Relaxed point defects in Ga2O3 (C2/m)

Each is one defect in a periodic cell, named by the atoms that it adds and removes. Nearby atoms may have rearranged, and its site needn't be the most stable one. Unless it was free, the lattice is the bulk crystal's, which may come from another functional.

Mn in place of one Ga atom (Ga31MnO48, charge +4, atomic moments summing to 1.8 μB), loosely relaxed in r2SCAN:
80
Lattice="7.5167 1.5195 -5.6365 -6.1286 7.5976 -0.0029 4.7404 7.5976 5.6423" pbc="T T T"
O 3.442 6.096 -5.304
Ga 5.2 3.029 -4.617
Ga 5.332 6.07 -4.604
O 7.317 2.907 -4.212
O 1.187 7.741 -4.22
Ga 2.176 6.056 -3.965
Mn 2.112 9.122 -3.955
O 4.941 1.532 -3.435
O 4.994 4.535 -3.449
O 4.98 7.596 -3.446
O 2.56 9.118 -2.367
O 2.568 3.088 -2.255
O 2.575 6.11 -2.196
O 8.697 7.587 -2.188
O 2.57 12.144 -2.185
Ga 5.422 4.544 -1.659
Ga 5.428 7.581 -1.659
Ga -0.722 9.111 -1.657
Ga 5.426 10.639 -1.667
Ga -0.692 6.094 -1.646
O 0.295 4.57 -1.367
O 0.339 7.619 -1.433
O 6.418 9.112 -1.373
O 0.329 10.616 -1.439
O 6.431 12.157 -1.385
O 6.417 6.062 -1.34
Ga 2.213 1.595 -1.143
Ga 8.32 9.117 -1.058
Ga 2.204 4.564 -1.047
Ga 8.322 6.091 -1.021
Ga 2.181 7.525 -0.938
Ga 2.178 10.724 -0.939
O 4.087 4.54 -0.357
O -2.07 6.125 -0.36
O 4.07 7.612 -0.371
O -2.086 9.065 -0.368
O 4.073 10.637 -0.374
O 10.213 9.12 -0.329
O 4.088 13.719 -0.321
O 2.041 3.006 0.333
O 2.037 9.128 0.28
O 8.119 10.644 0.318
O 2.042 6.047 0.372
O 8.11 7.609 0.356
O 2.041 12.189 0.379
O -4.212 7.591 0.522
Ga 3.923 9.123 1.028
Ga -2.203 10.625 1.037
Ga 3.81 15.225 1.034
Ga 3.914 6.061 1.059
Ga -2.104 7.591 1.069
Ga 3.924 12.194 1.064
O -0.229 7.585 1.315
O -0.289 10.617 1.295
O 5.837 12.215 1.333
O -0.282 4.527 1.367
O 5.805 6.075 1.405
O 5.814 9.129 1.38
Ga 0.723 9.119 1.642
Ga 6.792 10.664 1.623
Ga 0.67 12.145 1.642
Ga 0.786 3.077 1.683
Ga 0.709 6.051 1.681
Ga 6.797 7.602 1.675
O 3.553 4.539 2.219
O 3.567 7.605 2.208
O -2.558 9.096 2.188
O 3.589 10.645 2.197
O 3.607 13.729 2.213
O 1.193 9.106 3.412
O 1.207 12.115 3.397
O 1.107 15.193 3.475
Ga 4.039 7.597 3.988
Ga 4.039 10.644 3.984
Ga -2.106 12.154 3.993
O 5.031 9.12 4.355
O -1.096 13.669 4.356
Ga 0.832 13.6 4.51
Ga 0.823 10.618 4.572
O 2.709 10.612 5.301

Mn in place of one Ga atom (Ga31MnO48, charge +2, atomic moments summing to 3.8 μB), relaxed in r2SCAN:
80
Lattice="7.5167 1.5195 -5.6365 -6.1286 7.5976 -0.0029 4.7404 7.5976 5.6423" pbc="T T T"
O 3.437 6.098 -5.284
Ga 5.306 3.04 -4.598
Ga 5.311 6.062 -4.612
O 7.218 3.038 -4.277
O 1.091 7.606 -4.274
Ga 8.209 4.562 -3.98
Ga 2.085 6.082 -3.985
Ga 2.082 9.122 -3.961
O 4.997 7.678 -3.471
O 4.945 1.519 -3.429
O 4.95 4.569 -3.434
O 2.577 3.037 -2.203
O 2.582 6.083 -2.214
O 8.682 7.602 -2.212
O 2.573 9.12 -2.198
O 2.568 12.151 -2.212
Ga 5.421 4.554 -1.657
Ga -0.682 6.077 -1.663
Ga -0.689 9.102 -1.666
Ga 5.434 7.607 -1.648
Ga 5.433 10.618 -1.645
O 0.301 4.554 -1.361
O 6.419 6.08 -1.394
O 0.307 7.592 -1.361
O 6.438 9.112 -1.363
O 0.285 10.63 -1.365
O 6.422 12.144 -1.39
Ga 2.199 1.527 -1.051
Ga 2.211 4.565 -1.047
Ga 8.333 6.077 -1.041
Ga 2.212 7.597 -1.044
Ga 8.341 9.115 -1.028
Ga 2.197 10.636 -1.038
O 4.086 4.551 -0.351
O 4.092 7.595 -0.358
O 4.087 10.63 -0.36
O 4.086 13.676 -0.351
O -2.03 6.134 -0.333
O -2.031 9.056 -0.329
O 10.216 9.116 -0.348
O 2.031 12.153 0.349
O 2.051 3.017 0.364
O 2.031 6.082 0.357
O -4.04 7.596 0.402
O 8.161 7.594 0.357
O 2.028 9.107 0.36
O 8.166 10.646 0.354
Ga 3.918 6.075 1.048
Mn -2.196 7.595 1.003
Ga 3.919 9.116 1.045
Ga -2.206 10.648 1.035
Ga 3.917 12.154 1.039
Ga 3.917 15.194 1.04
O -0.311 4.56 1.359
O 5.826 6.078 1.369
O -0.347 7.598 1.356
O 5.83 9.122 1.368
O -0.313 10.638 1.37
O 5.83 12.161 1.364
Ga 0.691 6.071 1.653
Ga 6.823 7.599 1.663
Ga 0.69 9.127 1.654
Ga 6.829 10.641 1.661
Ga 0.698 12.157 1.656
O 3.558 4.547 2.214
O 3.569 7.594 2.21
O -2.521 9.029 2.169
O 3.569 10.635 2.206
O 3.563 13.675 2.212
O 1.168 9.104 3.424
O 1.185 12.154 3.433
O 1.161 15.193 3.445
Ga 4.035 7.591 3.986
Ga 4.046 10.63 3.981
Ga -2.093 12.151 3.986
O 5.04 9.106 4.289
O -1.092 13.671 4.29
Ga 0.817 10.627 4.588
Ga 0.81 13.664 4.583
O 2.701 10.642 5.277

Mn in place of one Ga atom (Ga31MnO48, atomic moments summing to 3.9 μB), relaxed in r2SCAN:
80
Lattice="7.5167 1.5195 -5.6365 -6.1286 7.5976 -0.0029 4.7404 7.5976 5.6423" pbc="T T T"
O 3.422 6.064 -5.294
Ga 5.32 3.029 -4.603
Ga 5.307 6.057 -4.597
O 7.237 3.029 -4.269
O 1.106 7.604 -4.271
Ga 8.226 4.555 -3.972
Ga 2.095 6.078 -3.981
Ga 2.107 9.115 -3.961
O 4.958 1.514 -3.447
O 4.955 4.535 -3.438
O 4.931 7.529 -3.411
O 2.561 3.057 -2.22
O 2.552 6.084 -2.202
O 8.675 7.599 -2.207
O 2.572 9.116 -2.19
O 2.568 12.156 -2.202
Ga 5.426 4.555 -1.663
Ga -0.696 6.069 -1.673
Ga 5.42 7.581 -1.651
Ga -0.698 9.124 -1.678
Ga 5.418 10.637 -1.659
O 0.303 4.553 -1.377
O 6.428 6.067 -1.357
O 0.286 7.598 -1.362
O 6.409 9.111 -1.373
O 0.305 10.638 -1.385
O 6.425 12.152 -1.37
Ga 2.229 1.539 -1.063
Ga 2.205 4.565 -1.048
Ga 8.335 6.077 -1.043
Ga 2.197 7.596 -1.039
Ga 8.321 9.111 -1.042
Ga 2.204 10.638 -1.04
O 4.087 4.58 -0.357
O -2.035 6.023 -0.383
O 10.221 9.112 -0.361
O -2.038 9.186 -0.397
O 4.096 13.681 -0.36
O 4.084 7.597 -0.341
O 4.086 10.631 -0.344
O 2.035 3.049 0.349
O 8.164 10.628 0.349
O 2.021 6.09 0.363
O -4.039 7.597 0.39
O 8.167 7.595 0.356
O 2.022 9.11 0.364
O 2.041 12.156 0.356
Mn -2.214 7.595 1.04
Ga -2.206 10.651 1.033
Ga 3.924 12.154 1.046
Ga 3.932 15.195 1.035
Ga 3.923 6.086 1.051
Ga 3.922 9.117 1.055
O -0.301 4.546 1.37
O 5.834 6.086 1.385
O -0.347 7.596 1.393
O 5.834 9.117 1.381
O -0.3 10.645 1.36
O 5.831 12.163 1.367
Ga 0.68 6.07 1.661
Ga 6.837 7.602 1.669
Ga 0.68 9.122 1.659
Ga 6.825 10.643 1.651
Ga 0.7 12.16 1.654
O 3.569 4.571 2.207
O 3.569 7.6 2.214
O -2.579 9.166 2.213
O 3.572 10.635 2.211
O 3.573 13.68 2.196
O 1.158 9.102 3.426
O 1.175 12.139 3.424
O 1.183 15.194 3.444
Ga 4.052 7.594 3.982
Ga 4.053 10.627 3.983
Ga -2.078 12.157 3.975
O 5.056 9.108 4.281
O -1.074 13.676 4.278
Ga 0.816 10.624 4.587
Ga 0.839 13.655 4.58
O 2.706 10.614 5.277

Mn in place of one Ga atom (Ga31MnO48, charge -2, atomic moments summing to 4 μB), loosely relaxed in r2SCAN:
80
Lattice="7.5167 1.5195 -5.6365 -6.1286 7.5976 -0.0029 4.7404 7.5976 5.6423" pbc="T T T"
O 3.412 6.049 -5.296
Ga 5.319 3.03 -4.596
Ga 5.311 6.07 -4.588
O 7.225 3.042 -4.254
O 1.092 7.594 -4.259
Ga 8.235 4.558 -3.969
Ga 2.101 6.079 -3.978
Ga 2.105 9.116 -3.991
O 4.957 1.514 -3.443
O 4.95 4.53 -3.435
O 4.861 7.46 -3.37
O 2.55 3.047 -2.219
O 2.541 6.074 -2.198
O 8.717 7.587 -2.185
O 2.564 9.112 -2.207
O 2.561 12.164 -2.194
Ga 5.432 4.554 -1.664
Ga -0.712 6.069 -1.663
Ga 5.42 7.575 -1.658
Ga -0.708 9.127 -1.666
Ga 5.419 10.646 -1.665
O 0.304 4.555 -1.387
O 0.285 7.598 -1.374
O 6.416 9.112 -1.383
O 0.316 10.638 -1.387
O 6.435 12.155 -1.357
O 6.437 6.066 -1.343
Ga 8.332 9.116 -1.053
Ga 2.216 10.635 -1.054
Ga 2.218 1.518 -1.047
Ga 2.206 4.556 -1.048
Ga 8.339 6.076 -1.035
Ga 2.197 7.596 -1.045
O 4.098 4.578 -0.357
O -2.05 5.959 -0.404
O -2.049 9.232 -0.411
O 4.1 13.673 -0.351
O 4.09 7.602 -0.338
O 10.23 9.111 -0.349
O 4.096 10.638 -0.338
O 2.022 3.064 0.337
O 2.045 6.076 0.347
O -4.186 7.596 0.272
O 2.048 9.128 0.345
O 8.163 10.622 0.349
O 8.17 7.599 0.351
O 2.04 12.154 0.356
Ga 3.928 6.087 1.041
Ga 3.926 9.12 1.048
Ga -2.208 10.638 1.035
Ga 3.923 12.155 1.05
Ga 3.931 15.193 1.043
Mn -2.217 7.594 1.081
O -0.289 4.556 1.39
O 5.835 6.085 1.379
O -0.213 7.596 1.416
O 5.833 9.116 1.372
O -0.291 10.634 1.372
O 5.827 12.16 1.374
Ga 0.729 6.071 1.673
Ga 6.842 7.602 1.664
Ga 0.727 9.12 1.668
Ga 6.827 10.641 1.654
Ga 0.698 12.156 1.657
O 3.567 4.578 2.196
O 3.563 7.602 2.208
O 3.563 10.637 2.209
O 3.565 13.677 2.198
O -2.657 9.249 2.259
O 1.199 9.123 3.446
O 1.165 12.145 3.425
O 1.2 15.192 3.422
Ga 4.05 7.592 3.981
Ga 4.041 10.636 3.985
Ga -2.088 12.144 3.965
O 5.043 9.119 4.246
O -1.088 13.662 4.244
Ga 0.822 10.636 4.595
Ga 0.828 13.673 4.596
O 2.71 10.613 5.293

Mn in place of one Ga atom (Ga31MnO48, charge -1, atomic moments summing to 4.8 μB), loosely relaxed in r2SCAN:
80
Lattice="7.5167 1.5195 -5.6365 -6.1286 7.5976 -0.0029 4.7404 7.5976 5.6423" pbc="T T T"
O 3.412 6.047 -5.292
Ga 5.322 3.03 -4.598
Ga 5.314 6.072 -4.589
O 7.227 3.043 -4.256
O 1.094 7.593 -4.261
Ga 8.235 4.558 -3.969
Ga 2.099 6.079 -3.977
Ga 2.103 9.116 -3.991
O 4.963 1.514 -3.444
O 4.955 4.53 -3.436
O 4.863 7.457 -3.369
O 2.544 3.047 -2.22
O 2.535 6.074 -2.197
O 8.714 7.586 -2.183
O 2.558 9.111 -2.207
O 2.557 12.164 -2.193
Ga 5.435 4.555 -1.665
Ga -0.71 6.07 -1.662
Ga 5.422 7.574 -1.659
Ga -0.707 9.128 -1.666
Ga 5.42 10.646 -1.667
O 0.301 4.555 -1.384
O 0.282 7.599 -1.37
O 6.413 9.111 -1.38
O 0.315 10.639 -1.385
O 6.432 12.154 -1.353
O 6.436 6.065 -1.339
Ga 8.329 9.116 -1.053
Ga 2.214 10.635 -1.052
Ga 2.215 1.517 -1.045
Ga 2.204 4.556 -1.046
Ga 8.337 6.075 -1.033
Ga 2.195 7.596 -1.044
O 4.098 4.579 -0.362
O -2.053 5.957 -0.41
O 10.228 9.111 -0.354
O -2.052 9.234 -0.417
O 4.099 13.673 -0.355
O 4.09 7.602 -0.341
O 4.095 10.639 -0.341
O 2.023 3.065 0.341
O -4.189 7.595 0.274
O 2.051 9.129 0.348
O 2.048 6.076 0.351
O 8.172 7.599 0.356
O 8.164 10.62 0.354
O 2.043 12.155 0.362
Ga 3.931 6.087 1.04
Ga 3.93 9.121 1.046
Ga -2.205 10.637 1.034
Ga 3.926 12.155 1.049
Ga 3.934 15.193 1.042
Mn -2.215 7.594 1.079
O -0.285 4.556 1.389
O 5.839 6.085 1.376
O -0.209 7.595 1.417
O 5.836 9.116 1.369
O -0.287 10.633 1.369
O 5.83 12.161 1.372
Ga 0.729 6.072 1.674
Ga 6.84 7.602 1.663
Ga 0.727 9.119 1.668
Ga 6.825 10.641 1.654
Ga 0.696 12.155 1.657
O 3.573 4.579 2.195
O 3.57 7.603 2.207
O 3.568 10.637 2.209
O 3.571 13.676 2.197
O -2.656 9.251 2.26
O 1.195 9.124 3.448
O 1.158 12.144 3.425
O 1.194 15.192 3.42
Ga 4.052 7.592 3.981
Ga 4.042 10.637 3.985
Ga -2.087 12.143 3.964
O 5.039 9.12 4.247
O -1.093 13.662 4.246
Ga 0.819 10.636 4.597
Ga 0.824 13.673 4.598
O 2.708 10.613 5.29

Mn in place of one Ga atom (Ga31MnO48, charge +1, atomic moments summing to 2.9 μB), loosely relaxed in r2SCAN:
80
Lattice="7.5167 1.5195 -5.6365 -6.1286 7.5976 -0.0029 4.7404 7.5976 5.6423" pbc="T T T"
O 3.433 6.1 -5.292
Ga 5.306 3.039 -4.602
Ga 5.309 6.058 -4.618
O 7.216 3.038 -4.276
O 1.09 7.606 -4.275
Ga 8.206 4.56 -3.984
Ga 2.082 6.083 -3.989
Ga 2.077 9.121 -3.965
O 4.997 7.678 -3.48
O 4.938 1.52 -3.439
O 4.946 4.569 -3.445
O 2.576 3.04 -2.206
O 2.583 6.086 -2.219
O 8.678 7.603 -2.218
O 2.573 9.122 -2.205
O 2.567 12.151 -2.218
Ga 5.417 4.558 -1.67
Ga -0.688 6.08 -1.679
Ga 5.433 7.61 -1.655
Ga -0.695 9.105 -1.68
Ga 5.431 10.621 -1.653
O 0.296 4.558 -1.375
O 6.415 6.082 -1.411
O 0.303 7.595 -1.374
O 6.433 9.116 -1.376
O 0.28 10.632 -1.378
O 6.416 12.149 -1.404
Ga 2.194 1.53 -1.064
Ga 2.207 4.568 -1.058
Ga 8.33 6.079 -1.053
Ga 2.211 7.599 -1.055
Ga 8.337 9.116 -1.043
Ga 2.195 10.638 -1.048
O 4.085 4.555 -0.359
O 4.091 7.598 -0.365
O 10.214 9.119 -0.357
O 4.086 10.633 -0.367
O 4.085 13.678 -0.359
O -2.031 6.134 -0.34
O -2.032 9.06 -0.337
O 2.027 6.083 0.348
O 8.159 7.595 0.349
O 2.025 9.108 0.35
O 8.163 10.647 0.346
O 2.028 12.155 0.34
O 2.047 3.018 0.356
O -4.042 7.598 0.396
Ga 3.921 6.081 1.047
Mn -2.196 7.596 0.996
Ga 3.922 9.118 1.045
Ga -2.205 10.654 1.028
Ga 3.919 12.156 1.036
Ga 3.918 15.196 1.036
O -0.346 7.598 1.349
O -0.311 4.559 1.352
O 5.829 6.08 1.368
O 5.832 9.122 1.374
O -0.31 10.64 1.365
O 5.832 12.16 1.363
Ga 0.691 6.07 1.65
Ga 6.825 7.601 1.662
Ga 0.692 9.128 1.651
Ga 6.83 10.641 1.658
Ga 0.699 12.16 1.653
O 3.555 4.55 2.201
O 3.563 7.597 2.198
O -2.519 9.032 2.159
O 3.563 10.638 2.195
O 3.558 13.676 2.2
O 1.163 9.106 3.418
O 1.181 12.156 3.429
O 1.162 15.195 3.444
Ga 4.03 7.597 3.972
Ga 4.042 10.633 3.966
Ga -2.098 12.157 3.972
O 5.035 9.112 4.275
O -1.097 13.677 4.271
Ga 0.813 10.627 4.575
Ga 0.804 13.666 4.572
O 2.7 10.643 5.268

Mn in place of one Ga atom (Ga31MnO48, charge +3, atomic moments summing to 1 μB), loosely relaxed in r2SCAN:
80
Lattice="7.5167 1.5195 -5.6365 -6.1286 7.5976 -0.0029 4.7404 7.5976 5.6423" pbc="T T T"
O 3.44 6.097 -5.304
Ga 5.195 3.029 -4.617
Ga 5.335 6.07 -4.602
O 7.318 2.91 -4.213
O 1.187 7.738 -4.223
Ga 2.175 6.052 -3.963
Mn 2.11 9.121 -3.958
O 4.997 4.534 -3.452
O 4.98 7.597 -3.452
O 4.948 1.53 -3.434
O 2.558 9.119 -2.368
O 2.572 3.084 -2.25
O 2.575 6.11 -2.195
O 8.705 7.587 -2.183
O 2.572 12.144 -2.183
Ga 5.425 4.548 -1.662
Ga 5.431 7.586 -1.662
Ga -0.717 9.113 -1.656
Ga 5.431 10.642 -1.671
Ga -0.689 6.094 -1.65
O 0.293 4.568 -1.373
O 6.415 6.065 -1.353
O 0.341 7.619 -1.433
O 6.415 9.115 -1.394
O 0.331 10.618 -1.439
O 6.427 12.161 -1.403
Ga 2.209 1.594 -1.143
Ga 2.204 4.562 -1.052
Ga 8.308 9.119 -1.069
Ga 8.316 6.095 -1.025
Ga 2.185 7.524 -0.937
Ga 2.181 10.726 -0.936
O 4.089 4.54 -0.359
O -2.066 6.125 -0.361
O 4.072 7.615 -0.373
O -2.082 9.065 -0.369
O 4.076 10.634 -0.376
O 10.209 9.121 -0.327
O 4.087 13.716 -0.321
O 2.038 3.005 0.33
O 2.038 9.128 0.279
O 8.116 10.643 0.322
O 2.043 6.045 0.369
O 8.107 7.61 0.359
O 2.041 12.191 0.381
O -4.213 7.591 0.517
Ga 3.933 9.122 1.037
Ga -2.2 10.627 1.042
Ga 3.806 15.223 1.032
Ga 3.92 6.061 1.067
Ga -2.098 7.592 1.073
Ga 3.93 12.191 1.07
O -0.221 7.584 1.315
O -0.283 10.614 1.299
O -0.276 4.53 1.372
O 5.807 6.071 1.424
O 5.815 9.125 1.404
O 5.838 12.212 1.352
Ga 6.786 10.658 1.628
Ga 0.672 12.145 1.649
Ga 0.79 3.079 1.688
Ga 0.719 6.053 1.692
Ga 6.791 7.599 1.677
Ga 0.733 9.118 1.653
O 3.545 4.536 2.212
O 3.559 7.602 2.204
O -2.562 9.096 2.183
O 3.582 10.646 2.192
O 3.608 13.732 2.212
O 1.2 9.108 3.417
O 1.21 12.118 3.403
O 1.107 15.193 3.481
Ga 4.026 7.599 3.979
Ga 4.029 10.644 3.973
Ga -2.113 12.15 3.984
O 5.023 9.121 4.355
O -1.105 13.67 4.352
Ga 0.827 13.6 4.51
Ga 0.812 10.615 4.566
O 2.708 10.615 5.302
